Relaxed surfaces of RbPb2IBr4 (I4/mcm)

Miller indices refer to the conventional cell with roughly a = 8.7 Å, c = 14.6 Å. A slab's termination, or an adsorbate's site, needn't be the most stable one. Unless it was free, the lattice is the bulk crystal's, which may come from another functional.

A (112) slab (24 Br, 6 I, 12 Pb and 6 Rb atoms), relaxed in r2SCAN+rVV10 with the first 20 atoms held:
48
Lattice="9.4428 0 0 0 12.1818 0 0 0 29.8632" pbc="T T F"
Br 8.766 3.045 12.231
I 1.585 0 12.604
I 1.585 6.091 12.604
Br 3.847 9.136 12.978
Pb 0.879 9.136 13.44
Br 7.559 7.264 13.661
Br 7.559 11.008 13.661
Br 2.333 3.045 14.772
Rb 4.342 0 14.932
Pb 9.063 1.094 14.932
Pb 9.063 4.997 14.932
Rb 4.342 6.091 14.932
Br 6.351 3.045 15.092
Br 1.126 7.264 16.202
Br 1.126 11.008 16.202
Pb 7.805 9.136 16.423
Br 4.837 9.136 16.885
I 7.099 0 17.259
I 7.099 6.091 17.259
Br 9.361 3.045 17.632
I 5.366 0.4 7.533
Br 4.441 6.015 7.907
Br 7.73 3.528 8.632
Pb 5.03 3.355 8.999
Br 1.872 1.642 9.089
Pb 3.682 11.62 9.836
Br 5.93 9.282 9.854
Rb 8.188 0.13 10.116
Rb 8.034 6.514 10.24
Pb 3.767 7.483 10.396
Br 0.82 9.203 10.406
Br 5.121 1.266 11.504
Br 5.144 5.133 11.555
Pb 2.18 2.972 11.869
Pb 6.504 2.972 17.994
Br 3.54 5.133 18.308
Br 3.564 1.266 18.36
Pb 4.917 7.483 19.467
Br 7.865 9.203 19.457
Rb 0.65 6.514 19.624
Rb 0.496 0.13 19.747
Br 2.754 9.282 20.009
Pb 5.002 11.62 20.027
Br 6.812 1.642 20.774
Pb 3.654 3.355 20.864
Br 0.954 3.528 21.231
Br 4.243 6.015 21.956
I 3.318 0.4 22.33

A (112) slab (24 Br, 6 I, 12 Pb and 6 Rb atoms), relaxed in r2SCAN+rVV10 with the first 19 atoms held:
48
Lattice="9.4428 0 0 0 12.1818 0 0 0 29.6423" pbc="T T F"
Br 3.469 1.174 12.384
Br 3.469 4.917 12.384
Pb 0.706 3.045 12.604
Br 7.181 3.045 13.067
I 0 0 13.44
I 0 6.091 13.44
Br 2.262 9.136 13.814
Pb 8.737 9.136 14.277
Br 5.973 7.264 14.497
Br 5.973 11.008 14.497
Br 0.748 3.045 15.608
Rb 2.757 0 15.768
Pb 7.478 1.094 15.768
Pb 7.478 4.997 15.768
Rb 2.757 6.091 15.768
Br 4.766 3.045 15.928
Br 8.983 7.264 17.038
Br 8.983 11.008 17.038
Pb 6.22 9.136 17.259
Pb 4.146 9.136 8.096
I 3.847 0.081 8.459
I 3.847 6.01 8.459
Br 1.412 9.136 8.485
Br 6.17 3.045 9.556
Br 0.323 1.195 9.905
Br 0.323 4.896 9.905
Pb 3.476 3.045 9.964
Br 4.621 9.136 10.833
Pb 1.872 7.04 10.931
Pb 1.872 11.233 10.931
Rb 6.595 0.02 11.159
Rb 6.595 6.071 11.159
Br 8.6 9.136 11.3
Br 3.255 9.136 17.826
I 5.521 0.002 18.063
I 5.521 6.088 18.063
Br 7.738 3.045 18.699
Br 2.017 1.018 19.356
Pb 4.862 3.045 19.444
Br 2.017 5.072 19.356
Pb 3.63 7.146 20.321
Br 6.407 9.136 20.27
Pb 3.63 11.126 20.321
Rb 8.422 6.275 20.351
Rb 8.422 11.998 20.351
Br 1.352 9.136 21.177
Br 5.265 1.092 21.67
Br 5.265 4.999 21.67

A (102) slab (32 Br, 8 I, 16 Pb and 8 Rb atoms), relaxed in r2SCAN+rVV10 with the first 28 atoms held:
64
Lattice="8.6138 0 0 0 22.4735 0 0 0 25.9692" pbc="T T F"
Br 7.29 5.656 10.942
Br 1.324 16.893 10.942
Br 2.983 0.25 11.196
Br 5.631 11.487 11.196
Rb 0 2.317 11.602
I 4.307 7.935 11.602
Rb 0 13.554 11.602
I 4.307 19.172 11.602
Br 2.983 4.384 12.008
Br 5.631 15.62 12.008
Br 1.324 10.214 12.261
Br 7.29 21.451 12.261
Pb 1.38 6.877 12.488
Pb 7.234 18.114 12.488
Pb 5.687 5.691 13.481
Pb 2.927 16.928 13.481
Br 5.631 2.354 13.708
Br 2.983 13.591 13.708
Br 7.29 8.185 13.961
Br 1.324 19.422 13.961
I 0 4.634 14.367
Rb 4.307 10.252 14.367
I 0 15.87 14.367
Rb 4.307 21.489 14.367
Br 1.324 1.082 14.774
Br 7.29 12.319 14.774
Br 2.983 6.913 15.027
Br 5.631 18.15 15.027
Br 5.406 8.794 8.106
Br 3.208 20.031 8.106
Pb 3.051 1.124 8.449
I 0.021 11.081 8.443
Pb 5.562 12.361 8.449
I 8.593 22.318 8.443
Br 1.657 3.469 8.57
Br 6.957 14.705 8.57
Rb 4.372 5.435 8.986
Rb 4.242 16.672 8.986
Br 5.577 2.183 9.246
Br 3.037 13.419 9.246
Br 1.313 7.557 9.297
Br 7.301 18.794 9.297
Pb 2.704 10.073 9.775
Pb 5.91 21.309 9.775
Pb 7.231 8.944 10.331
Pb 1.383 20.181 10.331
Pb 2.924 3.624 15.639
Pb 5.69 14.861 15.639
Pb 7.011 2.496 16.194
Pb 1.603 13.733 16.194
Br 5.62 5.012 16.672
Br 1.27 10.386 16.723
Br 2.994 16.248 16.672
Br 7.343 21.623 16.723
Rb 0.065 7.133 16.983
Rb 8.548 18.37 16.983
Br 5.964 9.1 17.4
Br 2.65 20.337 17.4
Pb 1.255 0.208 17.52
I 4.328 1.488 17.526
Pb 7.358 11.445 17.52
I 4.286 12.724 17.526
Br 1.099 3.775 17.863
Br 7.515 15.011 17.863

A (103) slab (48 Br, 12 I, 24 Pb and 12 Rb atoms), relaxed in r2SCAN+rVV10 with the first 38 atoms held:
96
Lattice="15.413 0 0 4.814 16.5414 0 0 0 28.5479" pbc="T T F"
Br 13.519 1.93 12.15
Br 15.926 10.2 12.15
Rb 9.881 1.61 12.174
Br 6.983 3.832 12.198
Rb 12.288 9.881 12.174
Br 9.39 12.103 12.198
Pb 1.31 1.056 12.551
Pb 3.717 9.327 12.551
Br 13.331 6.47 12.959
Br 15.738 14.741 12.959
I 16.384 4.203 13.224
I 18.791 12.474 13.224
Br 4.024 1.936 13.489
Br 6.431 10.207 13.489
Pb 16.045 7.35 13.897
Pb 18.452 15.621 13.897
Br 10.372 4.574 14.25
Br 12.779 12.845 14.25
Br 3.836 6.476 14.298
Rb 7.474 6.796 14.274
Br 6.243 14.747 14.298
Rb 9.881 15.067 14.274
Pb 13.545 3.592 14.651
Pb 15.952 11.863 14.651
Br 7.777 0.844 15.059
Br 10.184 9.114 15.059
I 11.57 1.118 15.324
I 13.977 9.389 15.324
Br 15.363 1.393 15.589
Br 17.77 9.664 15.589
Pb 12.003 6.915 15.997
Pb 14.41 15.186 15.997
Br 6.298 4.031 16.35
Br 8.705 12.302 16.35
Rb 2.66 3.711 16.374
Br 15.175 5.933 16.398
Rb 5.067 11.982 16.374
Br 17.582 14.204 16.398
Br 7.757 7.743 7.78
Br 9.971 16.202 7.854
Rb 6.496 16.045 8.165
I 10.498 10.53 8.429
I 8.164 2.178 8.557
Br 4.97 4.315 8.832
Pb 10.972 7.227 8.756
Br 7.397 12.767 8.772
Pb 13.335 15.418 8.791
Br 15.935 16.052 9.379
Br 13.544 7.918 9.453
Pb 7.651 5.1 9.703
Br 11.02 4.567 9.79
Br 13.417 12.753 9.823
Pb 10.117 13.361 9.755
Pb 7.778 9.688 9.857
Br 1.924 2.413 9.973
Pb 5.463 1.542 10.07
Br 4.516 10.829 10.091
Rb 14.509 4.742 10.184
Rb 16.914 12.897 10.17
Br 19.81 15.208 10.797
Br 17.34 7.002 10.934
I 5.765 7.335 11.046
I 8.249 15.594 11.189
Br 9.651 7.793 11.254
Br 12.117 15.967 11.317
Pb 3.799 4.893 11.796
Pb 6.226 13.006 11.811
Pb 11.863 11.358 16.732
Pb 9.55 3.226 16.755
Br 3.681 0.488 17.241
Br 6.16 8.802 17.278
I 11.541 14.631 17.36
I 9.208 6.339 17.503
Br 12.265 3.988 17.616
Br 14.586 12.245 17.746
Rb 13.418 0.544 18.363
Rb 15.815 8.761 18.374
Pb 6.369 1.27 18.492
Br 12.133 8.618 18.455
Br 9.804 0.109 18.579
Br 3.297 6.79 18.744
Pb 8.755 9.413 18.676
Br 5.646 15.039 18.73
Pb 6.418 5.451 18.847
Pb 8.766 13.762 18.789
Br 15.956 2.64 19.143
Br 18.31 10.967 19.118
Br 8.279 3.359 19.713
Pb 2.352 0.69 19.764
Pb 4.743 9.02 19.778
Br 10.722 11.791 19.78
I 4.449 3.259 20.024
I 6.89 11.58 20.082
Rb 13.263 14.057 20.384
Br 10.43 16.06 20.702
Br 7.729 7.765 20.76

A (101) slab (32 Br, 8 I, 16 Pb and 8 Rb atoms), relaxed in r2SCAN+rVV10 with the first 26 atoms held:
64
Lattice="9.4428 0 0 -1.5851 15.3313 0 0 0 30.6929" pbc="T T F"
Pb 7.478 2.557 12.833
Pb 1.964 10.223 12.833
Br 5.973 5.13 13.201
Br 0.46 12.796 13.201
Rb 2.757 3.427 13.497
Rb 6.686 11.092 13.497
Br 2.262 7.033 13.794
Br 6.191 14.698 13.794
Pb 8.737 6.752 14.162
Pb 3.223 14.417 14.162
Br 8.983 3.588 15.219
Br 3.469 11.253 15.219
I 5.514 2.014 15.346
I 0 9.679 15.346
Br 2.045 0.439 15.474
Br 5.973 8.105 15.474
Pb 6.22 4.941 16.531
Pb 0.706 12.607 16.531
Br 3.252 4.66 16.899
Br 7.181 12.326 16.899
Rb 8.271 0.601 17.196
Rb 2.757 8.266 17.196
Br -0.46 6.562 17.492
Br 3.469 14.228 17.492
Pb 3.55 1.47 17.86
Pb 7.478 9.136 17.86
I 0.08 0.211 7.572
Br 4.09 13.718 8.025
Br 0.155 6.151 8.133
Pb 0.491 2.98 9.117
Pb 4.495 10.916 9.145
Br 1.676 10.336 9.359
Br 7.112 2.751 9.534
Br 3.413 4.751 9.919
Rb 6.555 6.205 9.939
Rb 1.001 13.885 9.868
Pb 6.033 14.805 9.918
Br 7.336 12.215 9.971
Pb 1.774 7.072 10.317
Br 4.6 8.72 11.17
Br 0.683 1.134 11.388
I 3.944 12.488 11.637
I 0.023 4.845 11.702
Br 4.71 0.891 11.825
Br -0.796 8.583 11.792
Br 6.309 3.11 18.901
Br 0.804 10.802 18.868
I 5.491 6.848 18.991
I -0.015 14.537 19.056
Br 4.831 10.559 19.305
Br 0.914 2.973 19.523
Pb 3.74 4.62 20.376
Br 6.036 14.809 20.722
Rb 8.402 5.488 20.754
Br 2.101 6.942 20.774
Pb 7.338 12.22 20.775
Rb 2.927 13.139 20.825
Br 7.845 8.942 21.159
Br 3.838 1.356 21.334
Pb 1.019 0.777 21.548
Pb 5.023 8.713 21.576
Br 5.359 5.542 22.56
Br -0.161 13.306 22.668
I 5.434 11.482 23.121

A (114) slab (32 Br, 8 I, 16 Pb and 8 Rb atoms), relaxed in r2SCAN+rVV10 with the first 26 atoms held:
64
Lattice="12.1818 0 0 6.0909 14.1585 0 0 0 28.3166" pbc="T T F"
Pb 9.136 0.941 12.049
Br 7.264 10.535 12.464
Br 11.008 10.535 12.464
I 0 0 12.606
I 6.091 0 12.606
Rb 6.091 7.079 12.606
Rb 12.182 7.079 12.606
Br 7.264 3.624 12.749
Br 11.008 3.624 12.749
Pb 9.136 13.217 13.164
Br 15.227 8.924 13.418
Br 3.045 2.013 13.703
Pb 4.997 11.538 14.158
Pb 13.276 11.538 14.158
Br 9.136 6.905 14.614
Br 15.227 14.152 14.899
Pb 9.136 9.859 15.153
Br 4.917 5.294 15.568
Br 13.355 5.294 15.568
Rb 6.091 1.839 15.71
Rb 12.182 1.839 15.71
I 6.091 8.918 15.71
I 12.182 8.918 15.71
Br 7.264 12.542 15.853
Br 11.008 12.542 15.853
Pb 15.227 7.977 16.268
Br 3.065 3.087 8.514
Pb 10.412 8.007 8.453
Br 9.289 10.538 8.593
I 11.996 5.039 9
I 6.228 5.225 9.115
Pb 3.278 6.4 9.15
Br 11.008 1.389 9.382
Br 7.325 1.475 9.352
Br 12.872 8.815 9.445
Rb 6.158 11.936 9.602
Rb 12.115 12.216 9.594
Br 4.589 8.758 9.863
Br 9.08 14.066 10.312
Pb 9.288 4.215 10.455
Pb 1.159 2.517 10.729
Pb 5.124 2.717 10.741
Br 9.228 7.166 10.898
Br 15.22 12.188 11.44
Br 3.039 5.332 11.723
Br 9.143 3.586 16.593
Br 15.235 10.889 16.877
Br 2.954 1.752 17.418
Pb 7.058 6.201 17.576
Pb 11.023 6.401 17.588
Pb 2.894 4.703 17.861
Br 9.193 9.011 18.005
Br 7.593 0.16 18.454
Rb 6.158 10.861 18.723
Rb 12.114 11.14 18.714
Br 11.491 0.103 18.872
Br 13.356 7.529 18.935
Br 4.857 7.443 18.965
Pb 8.903 2.518 19.167
I 5.953 3.693 19.202
I 12.367 3.879 19.317
Br 8.984 12.538 19.723
Br 9.117 5.831 19.802
Pb 1.77 0.911 19.864

A (001) slab (16 Br, 4 I, 8 Pb and 4 Rb atoms), relaxed in r2SCAN+rVV10 with the first 10 atoms held:
32
Lattice="8.6138 0 0 0 8.6138 0 0 0 30.3314" pbc="T T F"
Br 5.631 1.324 13.527
Br 1.324 2.983 13.527
Br 7.29 5.631 13.527
Br 2.983 7.29 13.527
Rb 0 0 15.166
Rb 4.307 4.307 15.166
Br 2.983 1.324 16.804
Br 7.29 2.983 16.804
Br 1.324 5.631 16.804
Br 5.631 7.29 16.804
Rb 0 0 8.176
Br 5.726 1.225 9.585
Br 1.225 2.888 9.585
Br 7.388 5.726 9.585
Br 2.888 7.388 9.585
I 4.307 4.307 11.307
Pb 2.903 1.416 11.565
Pb 7.198 2.903 11.565
Pb 1.416 5.711 11.565
Pb 5.711 7.198 11.565
I 0 0 11.691
I 4.307 4.307 18.641
Pb 5.723 1.404 18.766
Pb 1.404 2.891 18.766
Pb 7.21 5.723 18.766
Pb 2.891 7.21 18.766
I 0 0 19.024
Br 3.081 1.419 20.746
Br 7.195 3.081 20.746
Br 1.419 5.532 20.746
Br 5.532 7.195 20.746
Rb 4.307 4.307 22.155

A (100) slab (24 Br, 6 I, 12 Pb and 6 Rb atoms), relaxed in r2SCAN+rVV10 with the first 16 atoms held:
48
Lattice="8.6138 0 0 0 14.4314 0 0 0 27.4971" pbc="T T F"
I 4.307 0 12.257
Rb 4.307 3.608 12.257
I 4.307 7.216 12.257
Rb 4.307 10.824 12.257
Pb 7.234 0 13.637
Br 1.324 1.969 13.581
Br 7.29 5.246 13.581
Pb 1.38 7.216 13.637
Br 7.29 9.185 13.581
Br 1.324 12.462 13.581
Pb 2.927 0 15.184
Br 5.631 1.969 15.24
Br 2.983 5.246 15.24
Pb 5.687 7.216 15.184
Br 2.983 9.185 15.24
Br 5.631 12.462 15.24
I 8.38 0 7.609
I 0.234 7.216 7.609
Rb 0 3.608 8.27
Rb 0 10.824 8.27
Br 3.028 2.03 9.21
Br 5.586 5.186 9.21
Br 5.586 9.246 9.21
Br 3.028 12.401 9.21
Pb 5.717 0 9.466
Pb 2.897 7.216 9.466
Pb 1.437 0 10.492
Pb 7.177 7.216 10.492
Br 7.28 1.952 10.914
Br 1.334 5.263 10.914
Br 1.334 9.168 10.914
Br 7.28 12.479 10.914
I 0.016 0 16.516
I 8.598 7.216 16.516
Rb 0 3.608 16.591
Rb 0 10.824 16.591
Pb 5.659 0 17.955
Br 3.008 1.856 18.004
Br 5.606 5.359 18.004
Pb 2.955 7.216 17.955
Br 5.606 9.072 18.004
Br 3.008 12.575 18.004
Pb 1.071 0 19.36
Pb 7.543 7.216 19.36
Br 7.301 1.927 19.462
Br 1.312 5.289 19.462
Br 1.312 9.143 19.462
Br 7.301 12.505 19.462

A (111) slab (32 Br, 8 I, 16 Pb and 8 Rb atoms), relaxed in r2SCAN+rVV10 with the first 22 atoms held:
64
Lattice="12.1818 0 0 -6.0909 15.6642 0 0 0 27.1231" pbc="T T F"
Br 3.045 6.55 11.843
I 0 4.279 12.159
I 6.091 4.279 12.159
Pb -1.094 12.112 12.159
Pb 7.185 12.112 12.159
Br 9.136 2.009 12.474
Br 1.174 13.926 12.924
Br 4.917 13.926 12.924
Br -3.045 9.569 13.117
Pb 3.045 3.854 13.167
Rb 0 7.603 13.562
Rb 6.091 7.603 13.562
Br 9.136 5.638 14.006
Pb 3.045 11.353 13.956
Br 1.174 1.281 14.199
Br 4.917 1.281 14.199
Br -3.045 13.198 14.649
Pb -1.094 3.095 14.964
Pb 7.185 3.095 14.964
I 0 10.927 14.964
I 6.091 10.927 14.964
Br 3.045 8.657 15.28
Br 2.804 7.151 7.811
Rb 0.474 9.593 8.329
Br -1.168 3.604 8.569
Br 7.176 3.722 8.574
Pb -3.005 13.404 8.603
I 0.181 13.231 8.888
I 6.102 13.212 9.069
Br 9.201 0.045 9.375
Pb 1.052 5.328 9.43
Pb 5.106 5.596 9.492
Br -2.886 10.896 9.724
Br -1.068 7.214 10.014
Br 7.264 7.292 10.114
Br 3.073 2.882 10.209
Pb 3.096 13.258 10.598
Rb -0.027 0.966 10.737
Rb 6.208 0.976 10.703
Pb 9.113 4.764 10.668
Br -2.927 14.655 11.101
Br 1.186 10.331 11.497
Br 4.9 10.379 11.513
Br 1.191 4.827 15.61
Br 4.905 4.876 15.626
Br 9.018 0.552 16.022
Rb -0.117 14.231 16.42
Rb 6.118 14.241 16.386
Pb 2.995 1.949 16.525
Pb -3.022 10.443 16.455
Br 3.018 12.325 16.914
Br -1.173 7.915 17.009
Br 7.159 7.993 17.109
Br 8.976 4.311 17.399
Pb 0.985 9.611 17.631
Pb 5.039 9.879 17.693
Br -3.11 15.162 17.748
I -0.011 1.995 18.054
I 5.91 1.976 18.235
Pb 9.096 1.803 18.52
Br -1.085 11.485 18.549
Br 7.259 11.603 18.554
Rb 5.617 5.614 18.794
Br 3.287 8.056 19.312

A (110) slab (16 Br, 4 I, 8 Pb and 4 Rb atoms), relaxed in r2SCAN+rVV10 with the first 12 atoms held:
32
Lattice="9.4428 0 0 -1.5851 9.3088 0 0 0 28.0818" pbc="T T F"
Pb 5.893 6.982 12.09
Br 3.469 1.057 12.169
Br 0.46 3.598 12.169
Br 7.181 0.373 14.041
Pb 0.706 0.836 14.041
Pb 3.223 3.818 14.041
Br 6.191 4.281 14.041
Br 3.181 6.822 14.041
Br -0.837 7.142 14.041
Br 3.469 1.057 15.913
Br 0.46 3.598 15.913
Pb 5.893 6.982 15.992
Br 8.7 2.156 8.131
Br 0.666 8.938 8.131
Pb 7.252 8.591 8.243
Br 7.582 5.858 9.933
Br 4.502 8.458 9.933
Pb 1.894 2.244 9.972
I 3.935 4.661 10.746
I 0.025 0.029 11.106
Rb 6.731 2.44 11.089
Rb 1.276 7.045 11.089
Rb 6.641 2.214 16.993
I 3.904 4.625 16.976
Rb 1.068 6.918 16.993
I 7.852 9.302 17.336
Pb 2.035 2.41 18.11
Br 7.284 5.505 18.149
Br 4.204 8.105 18.149
Pb 4.535 5.372 19.838
Br 4.672 2.498 19.951
Br 1.678 5.025 19.951

A (310) slab (32 Br, 8 I, 16 Pb and 8 Rb atoms), relaxed in r2SCAN+rVV10 with the first 16 atoms held:
64
Lattice="14.4314 0 0 -7.2157 13.6197 0 0 0 27.7743" pbc="T T F"
Br -5.246 11.208 13.362
Br 5.246 11.208 13.362
Pb 0 11.279 13.398
Pb 7.216 2.235 13.504
Br 1.969 2.199 13.575
Br 12.462 2.199 13.575
I 0 5.448 13.887
Rb 3.608 5.448 13.887
I 7.216 5.448 13.887
Rb 10.824 5.448 13.887
Br -1.969 8.697 14.199
Br 1.969 8.697 14.199
Pb 7.216 8.661 14.271
Pb 7.216 13.236 14.376
Br -1.969 13.307 14.412
Br 1.969 13.307 14.412
I 0 8.242 7.941
I 7.216 7.712 8.148
Pb 0 0.429 8.24
Br -5.138 11.329 8.693
Br 5.138 11.329 8.693
Rb -3.578 8.102 8.761
Rb 3.578 8.102 8.761
Br 1.965 2.287 8.986
Br 12.466 2.287 8.986
Pb 0 11.095 9.054
Pb 7.216 10.184 10.331
Pb 7.216 5.739 10.745
Br -1.961 5.762 10.72
Br 1.961 5.762 10.72
Br -1.976 10.309 10.851
Br 1.976 10.309 10.851
I 7.216 0.079 10.965
I 7.216 13.454 11.168
Rb 3.604 0.096 11.332
Rb 10.828 0.096 11.332
Pb 0 3.368 11.368
Br 5.223 3.337 11.59
Br 9.208 3.337 11.59
Br 5.297 7.777 11.663
Br 9.135 7.777 11.663
Pb 0 7.709 11.779
Pb 0 3.259 16.033
Br 5.236 7.637 16.167
Br 9.196 7.637 16.167
Br 5.338 3.081 16.259
Br 9.094 3.081 16.259
Rb -3.594 10.786 16.449
Rb 3.594 10.786 16.449
I 0 10.886 16.518
Pb 0 7.413 16.717
Br 1.95 0.693 16.948
Br 12.482 0.693 16.948
Pb 7.216 5.165 16.903
Pb 7.216 0.383 17.041
Br -1.922 5.107 17.156
Br 1.922 5.107 17.156
I 7.216 10.832 17.164
Pb 7.216 13.395 18.637
Br -1.945 8.627 18.807
Br 1.945 8.627 18.807
Br -1.985 13.025 18.926
Br 1.985 13.025 18.926
Pb 0 10.652 19.542

A (211) slab (48 Br, 12 I, 24 Pb and 12 Rb atoms), relaxed in r2SCAN+rVV10 with the first 38 atoms held:
96
Lattice="15.413 0 0 2.8718 18.6659 0 0 0 27.0657" pbc="T T F"
Br 5.46 2.378 11.608
Br 6.896 11.711 11.608
I 13.006 0.37 11.672
Br 6.575 7.695 11.736
I 14.442 9.703 11.672
Br 8.011 17.028 11.736
Br 1.386 0.252 12.035
Br 2.822 9.585 12.035
Br 12.493 6.493 12.325
Br 13.929 15.826 12.325
Rb 16.131 6.654 12.602
Rb 17.567 15.987 12.602
Br 8.419 4.366 12.752
Br 9.855 13.699 12.752
Pb 9.289 7.235 12.937
Pb 10.725 16.568 12.937
I 2.407 3.605 13.533
Pb 5.246 5.155 13.46
I 3.843 12.938 13.533
Pb 6.682 14.488 13.46
Pb 14.981 2.054 13.605
Pb 16.417 11.387 13.605
Pb 12.374 9.307 14.129
Pb 13.81 18.64 14.129
Br 11.808 2.843 14.314
Br 13.244 12.176 14.314
Rb 4.096 0.555 14.463
Rb 5.532 9.888 14.463
Br 7.734 0.717 14.741
Br 9.17 10.049 14.741
Br 3.428 6.958 15.031
Br 4.864 16.291 15.031
Br 15.088 8.847 15.33
Br 16.524 18.18 15.33
I 7.221 6.839 15.394
I 8.657 16.172 15.394
Br 14.767 4.831 15.458
Br 16.203 14.164 15.458
I 6.174 13.069 7.777
Br 12.344 1.113 8.046
Br 13.734 10.41 8.101
Br 2.696 0.969 8.258
Br 3.975 9.899 8.436
Br 8.205 2.795 8.576
Br 9.941 12.019 8.696
Rb 7.495 9.63 8.955
Rb 6.066 0.185 9.052
Br 16.962 16.403 9.119
Pb 14.894 0.421 9.178
Br 15.549 7.096 9.176
I 9.557 6.521 9.443
Pb 16.602 9.845 9.359
I 11.09 15.858 9.355
Pb 12.712 8.152 9.693
Pb 13.885 17.377 9.829
Pb 8.301 13.86 9.915
Pb 7.004 4.729 10.154
Pb 4.313 12.431 10.242
Pb 2.643 2.805 10.489
Rb 11.253 3.43 10.546
Br 3.786 5.585 10.532
Rb 12.683 12.739 10.686
Br 16.483 12.801 10.763
Br 14.988 3.502 10.913
Br 5.139 15.195 10.886
Br 9.255 0.455 11.385
Br 10.681 9.69 11.469
Br 12.418 16.186 15.597
Br 10.972 6.755 15.681
Br 5.239 3.708 16.152
Br 2.546 10.68 16.179
Br 6.616 13.074 16.303
Rb 10.416 13.136 16.38
Br 1.028 1.624 16.534
Rb 8.974 3.779 16.52
Pb 2.171 4.404 16.577
Pb 3.373 13.445 16.824
Pb 13.223 2.481 16.911
Pb 9.214 8.499 17.237
Pb 14.798 12.016 17.15
Pb 10.387 17.723 17.373
I 10.67 0.689 17.623
I 12.008 10.018 17.711
Pb 6.496 16.03 17.707
Br 4.678 0.114 17.89
Pb 5.333 6.788 17.888
Br 6.137 9.472 17.947
Rb 14.162 7.024 18.013
Rb 15.604 16.245 18.111
Br 13.158 13.856 18.369
Br 12.023 4.415 18.49
Br 3.71 15.976 18.63
Br 2.118 6.24 18.808
Br 7.883 6.097 19.02
Br 9.365 15.465 18.965
I 16.924 12.807 19.289

A (114) slab (32 Br, 8 I, 16 Pb and 8 Rb atoms), relaxed in r2SCAN+rVV10 with the first 34 atoms held:
64
Lattice="12.1818 0 0 6.0909 14.1585 0 0 0 31.7055" pbc="T T F"
Pb 1.094 1.057 12.749
Pb 4.997 1.057 12.749
Br 15.227 10.582 13.204
Br 3.045 3.671 13.489
Pb 15.227 13.537 13.743
Br 7.264 8.971 14.158
Br 11.008 8.971 14.158
Rb 6.091 5.516 14.301
Rb 12.182 5.516 14.301
I 6.091 12.595 14.301
I 12.182 12.595 14.301
Br 7.264 2.061 14.443
Br 11.008 2.061 14.443
Pb 9.136 11.654 14.858
Br 15.227 7.361 15.112
Br 3.045 0.45 15.397
Pb 4.997 9.975 15.853
Pb 13.276 9.975 15.853
Br 9.136 5.341 16.309
Br 15.227 12.589 16.593
Pb 9.136 8.296 16.847
Br 4.917 3.731 17.262
Br 13.355 3.731 17.262
Rb 6.091 0.276 17.405
Rb 12.182 0.276 17.405
I 6.091 7.355 17.405
I 12.182 7.355 17.405
Br 7.264 10.979 17.547
Br 11.008 10.979 17.547
Pb 3.045 6.413 17.962
Br 9.136 2.12 18.216
Br 15.227 9.368 18.501
Pb 7.185 4.735 18.957
Pb 11.088 4.735 18.957
Br 13.259 4.937 7.952
Rb 12.13 1.707 8.29
Br 9.319 3.505 8.791
Pb 11.076 5.927 9.64
Br 2.898 1.664 10.064
Pb 2.859 4.485 10.65
I 5.994 3.863 10.938
Br 7.217 0.044 11.073
Br 11.006 0.111 11.068
Br 13.171 7.318 11.118
I 12.117 3.684 11.329
Rb 12.306 10.645 11.358
Pb 8.859 2.838 11.639
Br 9.234 12.646 12.012
Br 9.202 5.724 12.19
Br 2.979 0.068 19.515
Br 9.038 7.304 19.694
Pb 3.323 2.954 20.067
Rb 5.966 9.305 20.347
I 12.246 2.108 20.376
Br 4.964 5.748 20.633
Br 13.357 5.681 20.637
Br 17.283 12.632 20.587
I 6.187 1.928 20.767
Pb 9.323 1.307 21.055
Br 9.284 4.128 21.641
Pb 7.197 14.023 22.066
Br 2.863 2.287 22.914
Rb 12.234 4.085 23.416
Br 11.104 0.854 23.753
